Relaxed surfaces of Cd2B2O5 (P-1)

Miller indices refer to the conventional cell with roughly a = 3.5 Å, b = 6.4 Å, c = 9.9 Å, alpha = 105.4°, beta = 90.8°, gamma = 91.9°. A slab's termination, or an adsorbate's site, needn't be the most stable one. Unless it was free, the lattice is the bulk crystal's, which may come from another functional.

A (10-2) slab (16 B, 16 Cd and 40 O atoms), relaxed in r2SCAN:
72
Lattice="6.3725 0 0 -2.9182 11.6844 0 0 0 24.1481" pbc="T T F"
O 2.801 5.164 7.342
O -0.024 2.111 7.438
O 1.175 8.271 7.37
O -0.775 10.676 7.502
O 4.48 3.442 7.573
O -1.226 8.3 7.644
B 5.02 2.124 7.693
B 3.198 3.968 7.814
B 0.043 7.642 7.755
B -1.624 9.666 7.802
Cd 1.435 10.456 7.797
Cd 0.42 4.321 7.895
Cd 3.08 7.231 7.863
Cd 1.815 1.072 8.031
O 4.251 1.049 8.07
O -0.004 6.405 8.327
O 3.485 9.795 8.297
O 2.299 3.2 8.523
O 3.022 7.194 10.078
O 1.077 10.307 10.079
O -0.145 3.95 10.169
O 2 0.924 10.331
Cd 4.344 0.837 10.495
O 4.423 5.354 10.531
B 4.941 4.038 10.585
Cd 0.227 6.346 10.595
B 3.168 5.975 10.657
Cd 3.025 9.304 10.661
B 0.063 9.661 10.723
Cd 1.835 3.13 10.796
B -1.698 11.6 10.802
O -1.188 10.279 10.899
O 4.183 3.005 11.049
O 6.297 0.016 11.183
O 2.142 5.348 11.294
O 0.215 8.427 11.253
O 3.904 0.561 12.854
O 2.913 9.167 12.895
O -0.251 5.894 12.966
O 1.863 2.904 13.099
O 4.316 7.315 13.249
B 4.826 5.995 13.346
Cd 4.211 2.78 13.352
B 3.065 7.934 13.425
Cd 0.103 8.29 13.487
B -0.04 11.619 13.491
O 1.623 0.556 13.618
B 1.105 1.872 13.563
Cd 2.901 11.248 13.553
Cd 1.702 5.073 13.653
O 4.046 4.986 13.817
O -0.181 1.959 13.979
O 2.051 7.287 14.069
O 0.106 10.4 14.07
O 3.747 2.71 15.626
O 3.132 11.189 15.821
O -0.357 7.799 15.851
Cd 4.231 4.838 16.117
O 1.795 4.861 16.078
Cd 5.626 1.588 16.253
B 2.848 1.942 16.334
B -1.62 7.928 16.346
Cd 0.047 10.363 16.285
Cd 1.693 7.138 16.351
B 3.085 9.952 16.393
B 1.026 3.786 16.455
O -2.019 9.295 16.505
O 1.566 2.468 16.575
O 3.903 6.918 16.646
O -0.303 3.799 16.71
O 3.245 0.746 16.806
O 1.953 9.323 16.778

A (10-1) slab (16 B, 16 Cd and 40 O atoms), relaxed in r2SCAN:
72
Lattice="6.3725 0 0 -2.8093 10.1185 0 0 0 27.297" pbc="T T F"
O 1.205 7.37 7.011
B 0.266 6.492 7.503
O -1.084 6.903 7.704
Cd 2.876 6.122 7.768
O 0.68 5.253 7.858
B -1.529 8.166 8.202
O -0.731 9.245 8.229
Cd 1.523 9.06 8.359
O 3.552 8.12 8.679
O -0.056 1.954 8.942
B 5.013 1.973 9.222
O 4.165 0.899 9.331
Cd 1.822 1.007 9.294
O 4.513 3.281 9.447
O 3.212 5.197 9.688
B 3.29 3.846 9.821
Cd 0.302 4.195 9.756
O 2.251 3.077 10.244
O 1.202 8.146 10.5
Cd 3.147 7.042 10.882
B 0.175 7.352 10.927
O 0.297 6.015 11.064
O -1.062 7.927 11.294
O 2.006 0.206 11.438
Cd 4.337 0.019 11.587
B -1.574 9.214 11.594
O -0.161 3.125 12.035
O 3.505 9.195 12.001
Cd 1.817 2.21 12.447
B 4.934 3.092 12.473
O 4.163 1.981 12.656
O 4.411 4.382 12.768
O 3.033 6.283 12.949
B 3.172 4.948 13.119
Cd 0.216 5.284 13.155
O 2.15 4.163 13.565
O 1.087 9.254 13.732
Cd 3.021 8.133 14.142
B 0.065 8.469 14.178
O 0.204 7.134 14.348
O -1.174 9.035 14.529
O 1.883 1.317 14.641
B 1.112 0.207 14.824
Cd 4.229 1.088 14.85
O 6.207 0.173 15.262
O -0.268 4.221 15.296
Cd 1.709 3.279 15.71
B 4.811 4.202 15.703
O 4.04 3.093 15.859
O 4.299 5.49 16.003
O 2.939 7.402 16.233
B 3.061 6.065 16.37
Cd 0.089 6.374 16.415
O 2.034 5.271 16.797
O 3.795 0.222 17.053
Cd 2.934 9.221 17.541
B -0.053 9.571 17.476
O 0.025 8.22 17.609
O 1.533 0.018 17.85
Cd 4.224 2.291 18.003
O 1.881 2.4 17.966
B 1.033 1.326 18.075
O -0.27 1.344 18.355
O -0.315 5.297 18.618
Cd 1.714 4.357 18.938
O 3.968 4.172 19.068
B 4.766 5.251 19.095
O 2.557 8.164 19.439
Cd 0.36 7.295 19.529
O 4.321 6.514 19.593
B 2.971 6.925 19.794
O 2.032 6.047 20.286
